Relaxed crystal structures

La2Ag5Al5 (Pmmm), relaxed in r2SCAN:
{"group": "Pmmm", "cell": {"a": 4.431, "b": 5.544, "c": 9.767}, "sites": [["La", "1a", 0, 0, 0], ["La", "1g", 0, 0.5, 0.5], ["Ag", "1d", 0.5, 0, 0.5], ["Ag", "2q", 0, 0, 0.3217], ["Ag", "2r", 0, 0.5, 0.1667], ["Al", "1f", 0.5, 0.5, 0], ["Al", "4v", 0.5, 0.2518, 0.2543]]}

La2Ni3Ga (P63/mmc), relaxed in r2SCAN:
{"group": "P6_3/mmc", "cell": {"a": 4.133, "c": 16.426}, "sites": [["La", "4e", 0, 0, 0.1194], ["Ni", "2c", "1/3", "2/3", 0.25], ["Ni", "4f", "1/3", "2/3", 0.5012], ["Ga", "2d", "1/3", "2/3", 0.75]]}

La2Ni3Ga (R-3m), relaxed in r2SCAN:
{"group": "R-3m", "cell": {"a": 5.488, "c": 12.119}, "sites": [["La", "6c", 0, 0, 0.3724], ["Ni", "9d", 0.5, 0, 0.5], ["Ga", "3a", 0, 0, 0]]}

La2Ni3Ga (P63/mmc), relaxed in PBEsol:
{"group": "P6_3/mmc", "cell": {"a": 4.107, "c": 16.024}, "sites": [["La", "4e", 0, 0, 0.1187], ["Ni", "2c", "1/3", "2/3", 0.25], ["Ni", "4f", "1/3", "2/3", 0.5016], ["Ga", "2d", "1/3", "2/3", 0.75]]}

LaCu2Sb2 (Cmcm), relaxed in r2SCAN:
{"group": "Cmcm", "cell": {"a": 4.383, "b": 23.453, "c": 4.365}, "sites": [["La", "4c", 0, 0.1392, 0.25], ["Cu", "4c", 0, 0.5268, 0.25], ["Cu", "4c", 0, 0.9739, 0.25], ["Sb", "4c", 0, 0.4089, 0.25], ["Sb", "4c", 0, 0.7501, 0.25]]}

LaCu2Sb2 (P4/nmm), relaxed in r2SCAN:
{"group": "P4/nmm", "origin": 2, "cell": {"a": 4.658, "c": 10.116}, "sites": [["La", "2c", 0.25, 0.25, 0.2588], ["Cu", "2b", 0.75, 0.25, 0.5], ["Cu", "2c", 0.25, 0.25, 0.8766], ["Sb", "2a", 0.75, 0.25, 0], ["Sb", "2c", 0.25, 0.25, 0.6277]]}

LaY2OsSi2 (Pnma), relaxed in r2SCAN:
{"group": "Pnma", "cell": {"a": 11.816, "b": 4.205, "c": 11.478}, "sites": [["Y", "4c", 0.0632, 0.25, 0.1223], ["La", "4c", 0.212, 0.25, 0.7975], ["Y", "4c", 0.384, 0.25, 0.0544], ["Os", "4c", 0.1256, 0.25, 0.3649], ["Si", "4c", 0.2966, 0.25, 0.5006], ["Si", "4c", 0.4733, 0.25, 0.8159]]}

SrLaBi (I4/mmm), relaxed in r2SCAN:
{"group": "I4/mmm", "cell": {"a": 4.879, "c": 18.534}, "sites": [["Sr", "4e", 0, 0, 0.1768], ["La", "4c", 0, 0.5, 0], ["Bi", "4e", 0, 0, 0.3643]]}

SrLaCd (I4/mmm), relaxed in r2SCAN:
{"group": "I4/mmm", "cell": {"a": 5.109, "c": 17.358}, "sites": [["Sr", "4e", 0, 0, 0.1808], ["La", "4c", 0, 0.5, 0], ["Cd", "4e", 0, 0, 0.3776]]}
